Relaxed structures from a DFT study of interstitial C near the interface of SiO2 on the polar faces of 4H-SiC

They can include metastable forms and reference structures, such as a clean host or a free molecule. Learned potentials proposed many of the starting structures, and made any amorphous part.

A periodic cell (C92H8O63Si120), relaxed in r2SCAN:
283
Lattice="11.0972 0 0 -0.4268 11.089 0 -0.8096 0.6209 25.9901" pbc="T T T"
C 4.069 4.651 0.49
C 4.936 1.65 0.628
C 3.179 7.642 0.612
C 10.859 0.121 0.742
C 7.968 1.054 0.713
C 1.891 2.396 0.736
C 0.979 5.316 0.71
C 6.166 6.88 0.682
C 8.287 9.038 0.687
C 2.324 10.574 0.736
C 10.019 3.065 0.763
C 7.04 3.906 0.753
C 9.192 6.083 0.794
C 0.192 8.304 0.785
C 5.31 9.83 0.765
Si 3.63 2.914 1.213
Si 2.761 5.871 1.152
Si 7.042 10.333 1.249
Si 6.603 2.19 1.321
Si 5.746 5.147 1.274
Si 7.862 7.335 1.337
Si 4.886 8.1 1.317
Si 1.904 8.834 1.326
Si 4.04 11.056 1.34
Si 1.466 0.674 1.357
Si 0.611 3.592 1.36
Si 8.745 4.335 1.363
Si -0.217 6.601 1.417
Si 9.992 9.512 1.362
Si 9.643 1.375 1.469
C 3.625 2.916 3.138
C 2.758 5.865 3.105
C 1.477 0.682 3.237
C 6.607 2.168 3.208
C 0.624 3.624 3.237
C 8.746 4.38 3.232
C 5.736 5.132 3.173
C 7.883 7.335 3.22
C 4.887 8.088 3.202
C 1.914 8.823 3.216
C 10.01 9.536 3.245
C 7.045 10.324 3.169
C 4.043 11.051 3.218
C 9.618 1.398 3.301
C -0.212 6.591 3.272
Si 6.182 0.442 3.83
Si 3.192 1.193 3.83
Si 8.323 2.652 3.845
Si 5.317 3.407 3.81
Si 2.343 4.149 3.791
Si 7.445 5.61 3.837
Si 4.456 6.359 3.81
Si 1.505 7.092 3.839
Si 6.599 8.587 3.824
Si 3.615 9.323 3.849
Si 0.223 1.91 3.898
Si 10.455 4.863 3.869
Si 9.589 7.82 3.876
Si 0.628 10.043 3.867
Si 8.735 10.765 3.881
C 6.185 0.434 5.718
C 3.192 1.19 5.729
C 8.342 2.658 5.709
C 5.321 3.4 5.707
C 2.34 4.158 5.694
C 10.454 4.873 5.747
C 7.447 5.611 5.731
C 4.46 6.364 5.72
C 1.502 7.098 5.74
C 6.596 8.582 5.728
C 3.616 9.322 5.745
C 0.22 1.913 5.775
C 9.59 7.824 5.761
C 0.63 10.047 5.767
C 8.732 10.771 5.766
Si 6.64 2.166 6.286
Si 3.599 2.925 6.327
Si 8.744 4.381 6.347
Si 5.732 5.125 6.347
Si 1.497 0.684 6.394
Si 9.6 1.413 6.364
Si 0.646 3.65 6.361
Si 2.767 5.865 6.374
Si -0.208 6.598 6.362
Si 7.869 7.342 6.356
Si 4.891 8.089 6.373
Si 1.918 8.821 6.389
Si 10.017 9.547 6.393
Si 7.02 10.295 6.386
Si 4.049 11.046 6.359
C 6.683 2.17 8.12
C 9.605 1.403 8.239
C 3.577 2.927 8.207
C 0.645 3.649 8.242
C 8.749 4.382 8.226
C 5.721 5.123 8.24
C -0.206 6.603 8.242
C 7.861 7.343 8.236
C 1.496 0.681 8.294
C 2.762 5.86 8.281
C 4.889 8.098 8.279
C 1.923 8.827 8.288
C 10.016 9.547 8.281
C 7.017 10.294 8.289
C 4.053 11.076 8.259
Si 4.964 1.78 8.683
Si 10.043 3.122 8.837
Si 7.013 3.875 8.797
Si 9.169 6.13 8.821
Si 7.902 0.93 8.888
Si 1.9 2.418 8.909
Si 4.023 4.604 8.916
Si 1.052 5.362 8.907
Si 6.158 6.844 8.892
Si 3.193 7.582 8.924
Si 0.208 8.319 8.904
Si 8.297 9.054 8.906
Si 5.303 9.838 8.947
Si 2.366 10.556 8.932
Si -0.646 11.274 8.906
C 5.32 1.771 10.409
C 10.017 3.098 10.702
C 7.002 3.844 10.659
C 9.156 6.119 10.675
C 8.012 0.867 10.815
C 1.774 2.426 10.821
C 3.993 4.566 10.842
C 1.03 5.348 10.825
C 6.148 6.803 10.794
C 3.187 7.56 10.84
C 0.186 8.289 10.8
C 8.29 9.024 10.805
C 2.329 10.505 10.842
C -0.633 11.249 10.802
C 5.3 9.798 10.88
Si 8.727 4.359 11.102
Si 1.472 0.667 11.43
C 4.404 1.524 11.371
Si 6.804 2.115 11.399
Si 5.744 5.045 11.388
Si -0.272 6.561 11.41
Si 7.867 7.281 11.399
Si 10.008 9.531 11.407
Si 9.654 1.403 11.458
Si 0.53 3.641 11.461
Si 2.74 5.838 11.473
Si 4.897 8.039 11.495
Si 1.88 8.774 11.451
Si 7.037 10.268 11.459
Si 3.348 2.958 11.621
Si 3.967 10.841 11.729
C 8.713 4.32 12.829
C 1.473 0.664 13.295
C 6.595 2.126 13.339
C 5.791 5.045 13.269
C -0.31 6.516 13.318
C 7.881 7.247 13.301
C 1.858 8.765 13.334
C 10.005 9.542 13.281
C 9.583 1.434 13.442
C 0.528 3.618 13.428
C 2.752 5.839 13.386
C 4.902 8.012 13.448
C 7.015 10.254 13.35
C 3.509 2.931 13.566
C 3.986 10.866 13.602
Si 7.607 5.411 13.807
Si 8.337 2.852 13.884
Si 10.161 4.776 13.87
Si 4.531 6.255 13.943
Si 1.39 7.048 13.933
Si 9.575 7.798 13.867
Si 0.604 10.026 13.914
Si 8.722 10.76 13.948
Si 6.163 0.386 14.005
Si 3.142 1.119 14.042
Si 0.211 1.862 14.019
Si 5.323 3.377 13.95
Si 6.647 8.499 13.991
Si 2.189 4.197 14.107
Si 3.527 9.134 14.141
C 8.68 4.378 15.157
H 1.238 7.108 15.384
O 9.522 7.934 15.5
O 6.116 0.458 15.619
O 5.528 3.565 15.586
O 4.756 6.091 15.573
O 6.976 8.553 15.625
O 0.653 10.199 15.563
O 8.73 10.509 15.583
O 2.926 1.026 15.67
O 0.405 1.645 15.684
O 1.887 4.493 15.709
O 3.27 8.822 15.734
H 8.653 4.411 16.243
Si 8.476 9 16.156
Si 1.498 0.528 16.269
Si 5.158 4.833 16.527
H 10.388 1.753 17.109
Si 6.221 0.745 17.188
Si 2.362 5.071 17.152
O 2.42 6.682 17.208
Si 3.047 8.176 17.209
O 7.439 1.787 17.367
O 3.842 4.462 17.393
O 6.24 5.219 17.66
O 8.749 8.958 17.724
O 4.875 1.451 17.77
O 4.522 8.14 17.854
O 6.049 10.39 17.898
O 1.204 11.475 17.866
O 10.014 1.524 17.972
O 2.058 9.06 18.137
Si 8.611 2.156 18.413
O 1.476 4.506 18.378
O 8.738 3.778 18.529
O 8.953 6.486 18.723
Si 5.565 9.046 18.675
Si 8.387 7.989 18.964
Si 1.462 10.305 18.985
O 6.775 8.051 19.065
Si 4.545 2.189 19.181
O 2.978 2.548 19.342
Si 5.869 5.014 19.265
O 5.462 3.467 19.463
Si 8.703 5.077 19.499
Si 1.867 3.65 19.709
H 4.821 5.921 19.722
O 0.039 10.026 19.68
O 8.163 1.458 19.803
O 4.848 9.523 20.029
O 7.22 5.219 20.136
O 2.497 10.649 20.206
O 4.98 1.127 20.31
O 0.511 2.957 20.262
O 9.028 8.598 20.303
O 9.799 4.868 20.661
Si 4.051 10.74 20.706
Si 10.072 9.702 20.847
O 2.424 4.625 20.909
Si 8.657 1.175 21.307
Si -0.534 3.604 21.334
O 9.243 10.997 21.347
O 1.055 6.706 21.748
O 9.489 2.493 21.766
O -0.231 9.04 22.093
O 7.333 0.931 22.222
Si 1.643 5.255 22.189
O 4.507 10.655 22.258
O 0.394 4.238 22.527
Si 0.201 7.646 22.756
Si 5.613 11.524 23.082
O 9.968 6.806 23.188
O 2.529 5.533 23.514
O 5.217 1.584 23.829
O 1.15 7.923 24.044
O 8.833 4.477 24.084
O 4.109 3.718 24.207
O 2.619 1.6 24.349
O 9.781 2.049 24.311
O 5.087 6.006 24.296
O 3.944 8.197 24.254
O 6.685 8.262 24.258
O 2.39 10.129 24.314
O 8.711 10.393 24.315
O 6.161 10.667 24.324
O 0.004 11.246 24.312
Si 9.593 5.891 24.458
Si 3.686 5.194 24.599
Si 4.07 2.223 24.739
Si 5.329 7.529 24.804
Si 2.45 8.576 24.754
Si 7.325 9.681 24.827
Si 1.503 11.332 24.884
Si 9.64 11.638 24.871
Si 8.804 3.137 25.028
O 7.453 2.154 25.303
O -0.089 5.679 25.27
O 8.558 6.789 25.336
H 0.999 3.027 25.631
H 6.26 4.518 25.648
H -0.637 8.88 25.68
H 4.466 10.457 25.663

A periodic cell (C92H8O63Si120, net moment 2 μB), relaxed in r2SCAN:
283
Lattice="11.0972 0 0 -0.4268 11.089 0 -0.8096 0.6209 25.9901" pbc="T T T"
C 4.061 4.617 0.493
C 4.928 1.617 0.627
C 3.169 7.605 0.607
C 10.848 0.091 0.741
C 7.96 1.02 0.715
C 1.883 2.363 0.739
C 0.969 5.282 0.71
C 6.159 6.842 0.678
C 8.275 9.006 0.681
C 2.314 10.54 0.735
C 10.012 3.032 0.766
C 7.033 3.87 0.756
C 9.181 6.046 0.798
C 0.177 8.267 0.78
C 5.302 9.795 0.76
Si 3.623 2.88 1.215
Si 2.752 5.834 1.152
Si 7.033 10.3 1.249
Si 6.595 2.155 1.324
Si 5.739 5.111 1.276
Si 7.852 7.301 1.335
Si 4.879 8.062 1.309
Si 1.889 8.797 1.316
Si 4.031 11.022 1.337
Si 1.455 0.641 1.357
Si 0.603 3.559 1.365
Si 8.736 4.298 1.373
Si -0.229 6.565 1.419
Si 9.98 9.479 1.358
Si 9.632 1.344 1.475
C 3.618 2.879 3.141
C 2.748 5.823 3.106
C 1.464 0.648 3.237
C 6.595 2.131 3.212
C 0.615 3.588 3.244
C 8.734 4.338 3.246
C 5.73 5.091 3.176
C 7.874 7.299 3.22
C 4.881 8.044 3.19
C 1.896 8.781 3.203
C 9.997 9.501 3.242
C 7.035 10.289 3.17
C 4.032 11.011 3.215
C 9.602 1.367 3.311
C -0.226 6.551 3.273
Si 6.172 0.407 3.831
Si 3.18 1.158 3.828
Si 5.31 3.367 3.819
Si 2.336 4.107 3.8
Si 7.437 5.574 3.843
Si 4.448 6.316 3.805
Si 1.493 7.049 3.832
Si 6.59 8.551 3.82
Si 3.601 9.271 3.823
Si 0.208 1.875 3.906
Si 8.301 2.613 3.868
Si 10.443 4.823 3.879
Si 9.58 7.785 3.876
Si 0.617 10.007 3.862
Si 8.725 10.732 3.883
C 6.169 0.395 5.721
C 3.182 1.151 5.728
C 8.305 2.615 5.747
C 5.314 3.361 5.719
C 2.336 4.108 5.71
C 7.441 5.577 5.74
C 4.454 6.313 5.713
C 1.488 7.047 5.729
C 6.588 8.547 5.726
C 3.598 9.25 5.701
C 0.199 1.879 5.786
C 10.442 4.829 5.761
C 9.583 7.79 5.761
C 0.621 10.012 5.761
C 8.723 10.739 5.769
Si 6.596 2.122 6.339
Si 3.607 2.88 6.35
Si 4.025 10.963 6.305
Si 1.483 0.654 6.393
Si 9.577 1.38 6.385
Si 0.64 3.61 6.379
Si 8.729 4.343 6.368
Si 5.73 5.086 6.357
Si 2.76 5.822 6.37
Si -0.219 6.558 6.364
Si 7.864 7.311 6.359
Si 4.881 8.036 6.35
Si 1.903 8.77 6.366
Si 10.01 9.517 6.392
Si 7.013 10.264 6.385
C 6.588 2.117 8.217
C 3.618 2.874 8.246
C 8.732 4.342 8.249
C -0.216 6.566 8.242
C 7.862 7.323 8.239
C 4.885 8.029 8.249
C 4.012 10.917 8.154
C 1.483 0.664 8.292
C 9.57 1.384 8.267
C 0.653 3.612 8.266
C 5.73 5.088 8.252
C 2.759 5.82 8.273
C 1.897 8.767 8.258
C 10.011 9.529 8.279
C 7.011 10.275 8.287
Si 4.867 1.546 8.706
Si 6.995 3.837 8.85
Si 9.162 6.103 8.831
Si 7.855 0.922 8.932
Si 1.938 2.394 8.94
Si 10.044 3.099 8.86
Si 4.035 4.59 8.927
Si 1.054 5.336 8.913
Si 6.166 6.81 8.89
Si 3.184 7.548 8.909
Si 0.191 8.287 8.896
Si 8.295 9.043 8.905
Si 5.304 9.748 8.891
Si 2.324 10.492 8.883
Si -0.663 11.264 8.912
C 4.787 1.189 10.448
C 10.064 3.105 10.728
C 7.042 3.895 10.708
C 9.174 6.138 10.686
C 4.022 4.693 10.846
C 1.049 5.354 10.829
C 6.18 6.814 10.792
C 3.181 7.585 10.822
C 0.177 8.29 10.79
C 8.296 9.063 10.802
C 5.331 9.696 10.809
C 2.273 10.47 10.783
C -0.658 11.289 10.808
C 7.86 0.954 10.868
C 1.95 2.431 10.87
Si 8.77 4.388 11.136
Si 1.493 0.683 11.421
C 5.002 2.144 11.412
Si 5.782 5.1 11.415
Si -0.257 6.573 11.409
Si 7.887 7.312 11.397
Si 1.864 8.783 11.423
Si 10.014 9.555 11.404
Si 3.981 10.808 11.437
Si 9.601 1.436 11.478
Si 0.612 3.635 11.48
Si 2.745 5.892 11.475
Si 4.91 8.017 11.468
Si 7.008 10.288 11.453
Si 6.775 2.302 11.65
Si 3.525 3.104 11.703
C 8.758 4.352 12.868
C 1.494 0.696 13.279
C 5.823 5.094 13.308
C -0.276 6.563 13.312
C 7.907 7.29 13.296
C 1.879 8.82 13.301
C 10.021 9.578 13.276
C 7.025 10.293 13.343
C 0.571 3.654 13.437
C 2.773 5.891 13.394
C 4.921 8.064 13.414
C 4.034 11.006 13.365
C 9.611 1.471 13.464
C 6.711 2.221 13.563
C 3.546 3.004 13.637
Si 7.656 5.462 13.831
Si 10.218 4.834 13.882
Si 1.42 7.11 13.926
Si 9.6 7.838 13.864
Si 0.621 10.066 13.901
Si 6.184 0.443 13.991
Si 3.174 1.169 13.982
Si 0.249 1.896 14.011
Si 8.421 2.918 13.996
Si 4.549 6.318 13.951
Si 6.664 8.54 13.975
Si 3.561 9.234 14.038
Si 8.737 10.796 13.95
Si 5.37 3.447 14.064
Si 2.213 4.252 14.14
C 8.783 4.477 15.2
H 1.248 7.2 15.371
O 9.537 7.966 15.496
O 6.001 0.388 15.605
O 2.985 0.979 15.612
O 4.768 6.204 15.585
O 6.984 8.572 15.611
O 0.655 10.227 15.55
O 8.727 10.533 15.583
O 0.467 1.69 15.671
O 5.55 3.689 15.687
O 1.88 4.576 15.731
O 3.327 8.964 15.656
Si 8.479 9.021 16.149
Si 1.542 0.552 16.24
H 8.779 4.546 16.285
Si 5.161 4.979 16.583
H 10.412 1.805 17.109
O 2.414 6.805 17.148
Si 3.083 8.285 17.126
Si 6.206 0.744 17.155
Si 2.353 5.192 17.159
O 7.44 1.778 17.294
O 3.835 4.609 17.43
O 6.227 5.372 17.725
O 8.735 8.965 17.719
O 1.638 0.45 17.844
O 4.878 1.463 17.762
O 4.55 8.194 17.785
O 6.084 10.419 17.898
O 10.007 1.566 17.955
O 2.116 9.166 18.079
Si 8.582 2.163 18.375
O 1.477 4.629 18.396
O 8.672 3.786 18.52
O 8.922 6.485 18.706
Si 5.568 9.08 18.658
Si 8.374 7.994 18.955
Si 1.471 10.363 18.957
O 6.765 8.084 19.088
Si 4.551 2.23 19.155
O 2.987 2.619 19.279
Si 5.863 5.068 19.314
O 5.482 3.503 19.413
Si 8.681 5.082 19.495
O 0.054 10.026 19.645
Si 1.877 3.71 19.684
O 8.14 1.451 19.763
H 4.808 5.935 19.83
O 4.808 9.566 19.983
O 0.528 2.988 20.219
O 7.22 5.242 20.181
O 2.479 10.711 20.198
O 4.96 1.181 20.308
O 9.048 8.587 20.284
O 9.802 4.868 20.632
Si 4.037 10.785 20.685
Si 10.086 9.7 20.817
O 2.439 4.637 20.919
Si 8.654 1.169 21.265
Si -0.528 3.603 21.299
O 9.245 10.994 21.302
O 9.498 2.483 21.719
O 1.043 6.698 21.749
O -0.231 9.034 22.072
O 7.341 0.928 22.201
Si 1.637 5.25 22.193
O 4.507 10.672 22.231
O 0.388 4.226 22.507
Si 0.184 7.64 22.75
Si 5.62 11.521 23.067
O 9.954 6.796 23.191
O 2.511 5.523 23.527
O 5.228 1.573 23.832
O 1.13 7.912 24.041
O 8.831 4.447 24.083
O 4.08 3.688 24.2
O 2.619 1.563 24.344
O 9.771 2.018 24.3
O 5.078 5.969 24.295
O 3.934 8.161 24.25
O 6.673 8.232 24.255
O 2.391 10.099 24.316
O 8.706 10.36 24.312
O 6.16 10.641 24.296
O -0.002 11.217 24.311
Si 9.585 5.867 24.456
Si 3.672 5.166 24.602
Si 4.066 2.195 24.735
Si 2.44 8.544 24.75
Si 5.321 7.494 24.8
Si 7.315 9.653 24.818
Si 1.497 11.299 24.883
Si 9.631 11.609 24.867
Si 8.801 3.107 25.028
O 7.452 2.12 25.307
O -0.099 5.653 25.27
O 8.539 6.748 25.339
H 0.991 2.997 25.634
H 6.257 4.483 25.652
H -0.66 8.838 25.675
H 4.462 10.426 25.658

A periodic cell (C92H8O63Si120, charge +2), relaxed in r2SCAN:
283
Lattice="11.0972 0 0 -0.4268 11.089 0 -0.8096 0.6209 25.9901" pbc="T T T"
C 4.062 4.619 0.493
C 4.928 1.619 0.629
C 3.171 7.607 0.608
C 10.849 0.093 0.742
C 7.96 1.022 0.715
C 1.884 2.365 0.74
C 0.97 5.285 0.709
C 6.161 6.844 0.679
C 8.277 9.006 0.683
C 2.315 10.541 0.735
C 10.012 3.033 0.768
C 7.033 3.872 0.759
C 9.182 6.048 0.8
C 0.179 8.269 0.782
C 5.303 9.797 0.762
Si 2.753 5.836 1.142
Si 3.624 2.883 1.207
Si 7.035 10.301 1.238
Si 1.456 0.642 1.349
Si 6.594 2.157 1.317
Si 5.74 5.113 1.268
Si 7.853 7.302 1.329
Si 4.88 8.064 1.302
Si 1.892 8.798 1.31
Si 4.031 11.024 1.329
Si 0.603 3.562 1.358
Si 8.738 4.299 1.367
Si -0.227 6.567 1.414
Si 9.981 9.481 1.351
Si 9.633 1.345 1.469
C 3.618 2.881 3.145
C 2.749 5.825 3.11
C 1.465 0.65 3.239
C 6.595 2.133 3.215
C 0.617 3.591 3.248
C 8.735 4.339 3.25
C 5.731 5.093 3.179
C 7.875 7.3 3.222
C 4.882 8.047 3.193
C 1.898 8.784 3.206
C 9.999 9.503 3.244
C 7.036 10.291 3.17
C 4.033 11.013 3.218
C 9.602 1.369 3.314
C -0.224 6.553 3.276
Si 6.174 0.408 3.819
Si 3.18 1.16 3.815
Si 5.31 3.37 3.808
Si 2.337 4.109 3.791
Si 7.438 5.577 3.834
Si 4.449 6.319 3.796
Si 1.494 7.052 3.824
Si 6.592 8.553 3.81
Si 3.602 9.274 3.815
Si 0.209 1.878 3.896
Si 8.302 2.615 3.859
Si 10.444 4.826 3.871
Si 9.581 7.787 3.867
Si 0.618 10.008 3.852
Si 8.726 10.733 3.873
C 6.171 0.396 5.724
C 3.182 1.152 5.73
C 5.314 3.363 5.726
C 2.338 4.11 5.719
C 7.442 5.58 5.742
C 4.455 6.317 5.716
C 1.49 7.05 5.733
C 6.59 8.55 5.726
C 3.6 9.255 5.709
C 0.2 1.882 5.786
C 8.305 2.618 5.755
C 10.442 4.832 5.764
C 9.585 7.793 5.763
C 0.622 10.014 5.762
C 8.725 10.741 5.769
Si 6.598 2.122 6.317
Si 3.605 2.88 6.328
Si 5.731 5.093 6.343
Si 7.866 7.314 6.348
Si 4.885 8.04 6.338
Si 4.027 10.967 6.286
Si 1.48 0.655 6.379
Si 9.581 1.38 6.372
Si 0.638 3.613 6.368
Si 8.729 4.348 6.358
Si 2.762 5.827 6.361
Si -0.218 6.562 6.355
Si 1.903 8.773 6.356
Si 10.011 9.518 6.381
Si 7.018 10.263 6.371
C 6.593 2.113 8.236
C -0.215 6.571 8.245
C 7.863 7.326 8.239
C 4.017 10.932 8.167
C 1.482 0.667 8.293
C 9.577 1.387 8.264
C 3.615 2.868 8.267
C 0.651 3.618 8.266
C 8.731 4.345 8.254
C 5.729 5.094 8.253
C 2.761 5.823 8.278
C 4.886 8.037 8.252
C 1.901 8.773 8.263
C 10.012 9.532 8.281
C 7.016 10.276 8.288
Si 4.874 1.558 8.621
Si 6.998 3.851 8.833
Si 9.163 6.11 8.824
Si 7.879 0.913 8.916
Si 1.917 2.397 8.926
Si 10.043 3.102 8.852
Si 4.036 4.601 8.912
Si 1.051 5.343 8.907
Si 6.169 6.82 8.882
Si 3.187 7.552 8.901
Si 0.192 8.292 8.889
Si 8.3 9.042 8.9
Si 5.313 9.749 8.875
Si 2.32 10.495 8.866
Si -0.663 11.262 8.905
C 4.824 1.262 10.489
C 10.058 3.106 10.727
C 7.008 3.892 10.707
C 9.168 6.143 10.685
C 4.033 4.675 10.846
C 1.048 5.359 10.832
C 6.176 6.835 10.792
C 3.19 7.589 10.824
C 0.186 8.307 10.791
C 8.298 9.067 10.806
C 5.331 9.751 10.81
C 2.307 10.519 10.781
C -0.653 11.289 10.809
C 7.876 0.952 10.863
C 1.934 2.436 10.868
Si 8.774 4.393 11.133
C 4.997 2.182 11.337
Si 1.479 0.694 11.435
Si 5.779 5.127 11.429
Si -0.257 6.581 11.416
Si 7.888 7.32 11.405
Si 1.874 8.788 11.431
Si 10.016 9.558 11.413
Si 9.622 1.436 11.486
Si 0.593 3.649 11.485
Si 2.736 5.899 11.483
Si 4.908 8.032 11.479
Si 7.029 10.289 11.47
Si 3.974 10.767 11.524
Si 6.877 2.309 11.656
Si 3.439 3.149 11.718
C 8.743 4.346 12.864
C 1.486 0.697 13.285
C 5.818 5.097 13.307
C -0.283 6.562 13.317
C 7.904 7.288 13.3
C 1.879 8.824 13.305
C 10.02 9.578 13.283
C 0.563 3.653 13.44
C 2.773 5.888 13.396
C 4.92 8.071 13.42
C 7.026 10.293 13.352
C 4.029 11.009 13.393
C 9.603 1.469 13.472
C 6.674 2.208 13.527
C 3.551 2.985 13.609
Si 7.648 5.464 13.836
Si 10.207 4.832 13.885
Si 1.413 7.109 13.934
Si 9.595 7.839 13.878
Si 0.614 10.066 13.917
Si 6.188 0.427 14.017
Si 3.153 1.161 14.007
Si 0.243 1.895 14.032
Si 8.417 2.915 13.996
Si 4.548 6.322 13.967
Si 6.666 8.537 13.993
Si 8.739 10.789 13.97
Si 5.364 3.459 14.068
Si 2.199 4.259 14.148
Si 3.553 9.219 14.071
C 8.756 4.467 15.199
H 1.249 7.203 15.378
O 9.533 7.964 15.504
O 6.003 0.413 15.614
O 2.976 0.989 15.625
O 4.783 6.2 15.587
O 6.984 8.572 15.618
O 0.655 10.233 15.557
O 8.727 10.527 15.593
O 0.47 1.696 15.678
O 5.539 3.684 15.679
O 1.892 4.562 15.73
O 3.32 8.958 15.671
Si 8.479 9.017 16.176
Si 1.534 0.553 16.27
H 8.747 4.524 16.284
Si 5.165 4.975 16.599
O 2.41 6.797 17.133
Si 6.215 0.742 17.183
H 10.44 1.866 17.175
Si 2.351 5.184 17.175
Si 3.077 8.278 17.157
O 7.451 1.774 17.295
O 3.833 4.602 17.423
O 6.236 5.361 17.727
O 8.738 8.96 17.736
O 4.882 1.452 17.777
O 4.55 8.185 17.791
O 1.637 0.446 17.863
O 6.092 10.399 17.883
O 10.006 1.551 17.977
O 2.104 9.163 18.087
Si 8.583 2.162 18.396
O 1.469 4.614 18.394
O 8.68 3.786 18.51
O 8.925 6.481 18.706
Si 5.571 9.073 18.669
Si 8.376 7.984 18.978
Si 1.463 10.355 18.985
O 6.764 8.073 19.091
Si 4.549 2.225 19.174
O 2.987 2.619 19.272
Si 5.874 5.059 19.328
O 5.487 3.496 19.407
Si 8.694 5.077 19.5
Si 1.875 3.701 19.696
O 0.041 10.021 19.65
O 8.124 1.449 19.773
H 4.815 5.931 19.828
O 4.805 9.574 19.979
O 0.53 2.975 20.225
O 7.233 5.232 20.185
O 2.474 10.701 20.215
O 4.95 1.181 20.328
O 9.044 8.579 20.304
O 9.817 4.863 20.629
Si 4.034 10.781 20.703
Si 10.08 9.698 20.833
O 2.438 4.639 20.915
Si 8.648 1.168 21.276
Si -0.524 3.597 21.307
O 9.238 10.994 21.307
O 9.493 2.483 21.721
O 1.044 6.7 21.75
O -0.228 9.039 22.083
O 7.338 0.925 22.212
Si 1.637 5.252 22.194
O 4.511 10.657 22.243
O 0.392 4.223 22.511
Si 0.186 7.641 22.753
Si 5.62 11.514 23.076
O 9.955 6.798 23.193
O 2.514 5.526 23.526
O 5.225 1.566 23.838
O 1.13 7.91 24.048
O 8.828 4.451 24.086
O 4.085 3.69 24.203
O 2.614 1.57 24.349
O 9.77 2.02 24.3
O 5.084 5.968 24.3
O 3.937 8.162 24.252
O 6.68 8.229 24.256
O 2.396 10.101 24.318
O 8.709 10.357 24.314
O 6.16 10.641 24.312
O -0.002 11.216 24.313
Si 9.585 5.869 24.453
Si 3.676 5.168 24.594
Si 4.064 2.196 24.731
Si 2.443 8.545 24.744
Si 5.325 7.495 24.795
Si 7.319 9.65 24.815
Si 1.498 11.301 24.877
Si 9.632 11.609 24.862
Si 8.799 3.109 25.023
O 7.45 2.122 25.311
O -0.1 5.647 25.272
O 8.546 6.753 25.344
H 0.993 3 25.634
H 6.257 4.485 25.653
H -0.656 8.84 25.677
H 4.461 10.427 25.659
